Relaxed structures from a DFT study of the gas-phase insertion MoO2F2 + SiF2 → MoO2(SiF3)F

They can include metastable forms and fragments. Learned potentials proposed many of the starting structures.

A free molecule (4 F, 1 Mo, 2 O and 1 Si atoms, singlet), relaxed in ωB97X-D3(BJ):
8
pbc="F F F"
Mo 0.781 0.951 -0.505
F 0.41 2.642 0.133
F -2.255 -0.548 0.154
Si -0.735 -0.854 0.482
F -0.59 -0.905 2.059
F -0.384 -2.283 -0.092
O 0.508 0.686 -2.123
O 2.264 0.312 -0.11

The reactants' complex (4 F, 1 Mo, 2 O and 1 Si atoms, singlet), relaxed in ωB97X-D3(BJ):
8
pbc="F F F"
Mo -0.12 -0.993 -0.1
F -0.748 -0.785 1.601
F -1.326 -1.114 -1.469
O 1.201 0.029 -0.479
O 0.529 -2.504 -0.065
F 0.916 2.13 1.132
Si 0.523 2.017 -0.431
F -0.975 1.219 -0.19
